Relaxed surfaces of SiS2F12 (Pnnm)

Miller indices refer to the conventional cell with roughly a = 9.4 Å, b = 7.3 Å, c = 6.0 Å. A slab's termination, or an adsorbate's site, needn't be the most stable one. Unless it was free, the lattice is the bulk crystal's, which may come from another functional.

A (110) slab (48 F, 8 S and 4 Si atoms), relaxed in r2SCAN+rVV10:
60
Lattice="5.9426 0 0 0 11.6691 0 0 0 23.8633" pbc="T T F"
F 1.841 2.338 6.902
F 4.102 2.338 6.902
S 2.971 1.377 7.331
F 1.137 8.478 7.309
F 4.805 8.478 7.309
F 2.971 6.253 7.472
F 0 6.502 7.466
F 1.211 11.668 7.882
F 4.731 11.668 7.882
S 0 7.87 8.164
F 2.971 1.735 8.809
F 1.77 4.654 8.802
F 4.173 4.654 8.802
F 0 1.729 8.977
Si 0 0.048 9.102
Si 2.971 5.836 9.056
F 0 10.043 9.164
F 1.769 6.989 9.427
F 4.174 6.989 9.427
F 2.971 9.887 9.423
S 0 3.813 10.074
F 1.198 0.113 10.287
F 4.745 0.113 10.287
F 2.971 5.379 10.719
F 0 5.168 10.81
F 1.138 3.185 10.913
F 4.804 3.185 10.913
S 2.971 10.271 10.921
F 1.824 9.318 11.309
F 4.118 9.318 11.309
F 1.824 6.82 12.555
F 4.118 6.82 12.555
S 2.971 5.867 12.942
F 1.138 1.285 12.95
F 4.804 1.285 12.95
F 2.971 10.759 13.144
F 0 10.97 13.054
F 1.198 4.356 13.577
F 4.745 4.356 13.577
S 0 0.657 13.789
F 2.971 6.252 14.441
F 1.769 9.149 14.437
F 4.174 9.149 14.437
F 0 6.096 14.699
Si 0 4.421 14.761
Si 2.971 10.303 14.808
F 0 2.74 14.886
F 2.971 2.734 15.055
F 1.77 11.484 15.061
F 4.173 11.484 15.061
S 0 8.269 15.699
F 1.211 4.471 15.981
F 4.731 4.471 15.981
F 0 9.636 16.398
F 2.971 9.886 16.391
S 2.971 3.092 16.532
F 1.137 7.66 16.554
F 4.805 7.66 16.554
F 1.841 2.131 16.962
F 4.102 2.131 16.962

A (010) slab (48 F, 8 S and 4 Si atoms), relaxed in r2SCAN+rVV10:
60
Lattice="5.9426 0 0 0 9.166 0 0 0 26.5626" pbc="T T F"
F 1.221 0.749 6.893
F 4.721 0.749 6.893
F 0 7.851 6.893
F 2.971 7.628 7.038
S 2.971 2.138 7.232
F 1.843 3.179 7.464
F 4.099 3.179 7.464
Si 0 0.002 7.855
F 1.831 6.005 8.166
F 4.111 6.005 8.166
S 2.971 7.011 8.448
F 2.971 1.563 8.643
F 0 1.423 8.809
F 1.202 8.522 8.871
F 4.741 8.522 8.871
F 1.778 3.897 10.459
F 4.165 3.897 10.459
F 2.971 5.983 10.547
F 0 6.17 10.63
S 0 2.358 10.91
F 1.143 1.354 11.169
F 4.8 1.354 11.169
Si 2.971 4.559 11.463
F 1.142 7.762 11.802
F 4.8 7.762 11.802
S 0 6.757 12.057
F 0 2.948 12.337
F 2.971 3.136 12.385
F 1.776 5.217 12.468
F 4.167 5.217 12.468
F 1.195 0.634 14.094
F 4.747 0.634 14.094
F 2.971 7.531 14.225
F 0 7.719 14.178
S 2.971 2.174 14.506
F 1.829 3.179 14.761
F 4.113 3.179 14.761
Si 0 9.142 15.099
F 1.828 5.937 15.394
F 4.114 5.937 15.394
S 2.971 6.941 15.652
F 2.971 1.587 15.932
F 0 1.4 16.016
F 1.193 8.48 16.103
F 4.749 8.48 16.103
F 1.769 3.939 17.692
F 4.173 3.939 17.692
F 2.971 6.006 17.754
F 0 6.146 17.92
S 0 2.428 18.114
F 1.14 1.422 18.397
F 4.802 1.422 18.397
Si 2.971 4.585 18.707
F 1.128 7.762 19.099
F 4.815 7.762 19.099
S 0 6.721 19.33
F 0 3.045 19.524
F 2.971 3.268 19.669
F 1.75 5.332 19.669
F 4.193 5.332 19.669

A (120) slab (96 F, 16 S and 8 Si atoms), relaxed in r2SCAN+rVV10 with the first 54 atoms held:
120
Lattice="5.9426 0 0 0 19.7032 0 0 0 28.3286" pbc="T T F"
F 0 4.402 11.39
F 2.971 4.596 11.389
F 0 9.512 11.364
F 2.971 9.369 11.496
Si 0 11.175 11.693
F 2.971 12.981 11.891
F 0 12.838 12.023
F 2.971 17.754 11.998
F 0 17.948 11.997
F 1.142 0.157 12.499
F 4.8 0.157 12.499
F 1.777 15.782 12.679
F 4.166 15.782 12.679
F 1.194 10.931 12.87
F 4.748 10.931 12.87
S 2.971 9.342 13.038
S 0 19.02 13.106
F 1.829 8.313 13.167
F 4.114 8.313 13.167
Si 2.971 16.763 13.373
F 1.829 5.509 13.579
F 4.114 5.509 13.579
S 0 14.505 13.64
S 2.971 4.48 13.708
F 1.194 2.891 13.877
F 4.748 2.891 13.877
F 1.777 17.743 14.067
F 4.166 17.743 14.067
F 1.142 13.664 14.247
F 4.8 13.664 14.247
F 0 0.984 14.723
F 0 15.577 14.749
F 2.971 15.771 14.748
F 2.971 0.841 14.855
Si 0 2.647 15.053
F 2.971 4.453 15.251
F 0 4.31 15.383
F 2.971 9.226 15.358
F 0 9.42 15.356
F 1.142 11.333 15.859
F 4.8 11.333 15.859
F 1.777 7.254 16.039
F 4.166 7.254 16.039
F 1.194 2.403 16.229
F 4.748 2.403 16.229
S 2.971 0.814 16.398
S 0 10.492 16.466
F 1.829 19.488 16.527
F 4.114 19.488 16.527
Si 2.971 8.234 16.733
F 1.829 16.684 16.939
F 4.114 16.684 16.939
S 0 5.977 17
S 2.971 15.655 17.068
F 1.841 2.836 6.874
F 4.102 2.836 6.874
S 2.971 1.788 7.002
F 1.223 0.323 7.139
F 4.719 0.323 7.139
F 0 18.091 7.863
F 2.971 17.943 8.102
Si 0 19.667 8.292
F 2.971 1.704 8.523
F 2.971 6.427 8.578
F 0 1.612 8.704
F 0 6.639 8.652
F 1.135 8.572 9.102
F 4.807 8.572 9.102
F 1.768 4.496 9.344
F 4.175 4.496 9.344
F 1.203 19.407 9.481
F 4.74 19.407 9.481
S 2.971 17.906 9.638
S 0 7.727 9.732
F 1.835 16.855 9.757
F 4.108 16.855 9.757
Si 2.971 5.535 9.952
F 1.839 13.974 10.16
F 4.104 13.974 10.16
S 0 3.304 10.307
S 2.971 12.943 10.367
F 1.21 11.448 10.52
F 4.732 11.448 10.52
F 1.769 6.529 10.661
F 4.174 6.529 10.661
F 1.138 2.47 10.942
F 4.804 2.47 10.942
F 1.196 14.069 17.271
F 4.746 14.069 17.271
F 1.763 9.274 17.379
F 4.18 9.274 17.379
F 1.141 5.135 17.618
F 4.801 5.135 17.618
F 0 7.05 18.102
F 2.971 7.342 18.116
F 0 12.171 18.122
F 2.971 12.118 18.249
Si 0 13.818 18.44
F 2.971 15.63 18.611
F 2.971 0.673 18.715
F 0 0.858 18.812
F 0 15.454 18.81
F 1.128 2.802 19.281
F 4.814 2.802 19.281
F 1.768 18.44 19.441
F 4.175 18.44 19.441
F 1.214 13.552 19.624
F 4.729 13.552 19.624
S 2.971 12.044 19.767
S 0 1.932 19.893
F 1.839 11.006 19.909
F 4.103 11.006 19.909
Si 2.971 19.427 20.133
S 0 17.213 20.411
F 1.749 0.777 20.742
F 4.194 0.777 20.742
F 1.139 16.381 21.044
F 4.804 16.381 21.044
F 0 18.312 21.483
F 2.971 18.571 21.521

A (211) slab (96 F, 16 S and 8 Si atoms), relaxed in r2SCAN+rVV10:
120
Lattice="9.3523 0 0 -1.8004 12.9708 0 0 0 26.585" pbc="T T F"
F 1.832 8.699 6.844
F -0.029 0.618 7.02
F 7.753 6.691 7.01
F 5.833 9.981 6.999
F 7.402 2.751 7.24
F -0.318 9.097 7.288
S 1.057 9.99 7.262
F 2.621 10.758 7.339
F 0.981 3.123 7.694
F 0.543 6.162 7.841
F -0.964 11.604 8.089
F 4.436 8.759 8.303
S 5.063 10.177 8.323
F 6.032 12.213 8.313
F 5.714 3.77 8.362
Si 8.392 6.384 8.435
Si -1.79 12.955 8.52
F 6.014 1.516 8.589
F 2.627 4.378 8.642
S 6.877 2.784 8.692
S 2.141 2.9 8.682
F 1.143 9.869 8.807
F 1.499 0.827 8.874
F 8.295 4.835 8.936
F 8.531 1.395 9.138
F 6.855 6.683 9.137
F 6.219 9.814 9.263
F -0.367 7.397 9.58
F 1.328 3.06 9.966
F 2.304 6.891 10.103
F 3.853 2.568 10.181
F 7.564 12.415 10.154
F 3.802 10.426 10.272
F 1.928 12.656 10.57
F 6.108 2.88 10.913
F 4.589 4.74 10.921
F 5.041 12.846 10.917
F 0.823 5.565 11.218
F 4.465 8.313 11.15
S 6.048 6.621 11.341
S 1.388 7.007 11.334
F 7.136 5.541 11.531
F 2.248 9.106 11.527
Si 4.584 3.188 11.593
F 6.993 7.816 11.578
F 2.097 0.746 11.778
Si 3.816 9.728 11.815
F 8.464 1.131 11.933
F 0.517 11.445 11.895
S 6.16 12.646 11.958
S 1.418 12.69 12.024
F 5.358 10.34 12.095
F 4.596 1.63 12.255
F 3.063 3.481 12.261
F 2.456 6.65 12.377
F 3.122 11.123 12.461
F 5.521 6.553 12.79
F 5.317 3.795 12.99
F -0.033 7.187 13.231
F 5.236 12.843 13.185
F 7.892 3.359 13.4
F 3.809 9.015 13.354
F -1.541 12.406 13.595
F 7.607 9.648 13.795
F 0.654 5.079 14.124
F 1.32 9.551 14.208
F 0.981 1.601 14.33
F 0.713 12.72 14.324
F 7.771 5.861 14.49
S 2.358 3.512 14.561
S 6.968 3.555 14.627
F 6.465 2.099 14.652
F 3.259 4.756 14.69
F 3.479 2.484 14.807
Si -0.04 6.473 14.77
Si 0.992 0.043 14.992
F 6.135 8.385 15.007
F 1.528 7.095 15.058
F 5.992 10.66 15.054
S 7.081 9.58 15.244
S 2.388 9.195 15.251
F -0.689 7.889 15.435
F 2.953 10.636 15.367
F 8.82 0.351 15.672
F 8.088 3.355 15.668
F -0.813 11.461 15.664
F 1.848 3.546 16.015
F -0.026 5.775 16.313
F 1.723 0.662 16.404
F 5.564 3.786 16.431
F 1.471 9.31 16.482
F 4.248 0.171 16.619
F 4.143 8.804 17.005
F 6.909 6.387 17.322
F 6.398 1.836 17.447
F 6.273 9.519 17.448
F 4.833 11.366 17.649
F 4.077 2.404 17.711
F 2.633 6.332 17.778
S 3.435 0.331 17.903
S 8.052 0.447 17.893
F 1.149 11.823 17.943
F 8.914 1.715 17.996
Si 5.565 3.246 18.065
Si 4.737 9.817 18.149
F 7.414 12.432 18.223
F 7.097 3.988 18.272
S 8.065 6.024 18.262
F -0.661 7.442 18.282
F 4.74 4.597 18.496
F 3.233 10.039 18.744
F 4.595 0.108 18.891
F 1.155 5.443 19.246
F 7.526 0.48 19.345
S 2.719 6.211 19.323
F 4.094 7.104 19.297
F 5.606 2.612 19.565
F 7.295 6.221 19.586
F 5.375 9.511 19.575
F 1.944 7.502 19.741
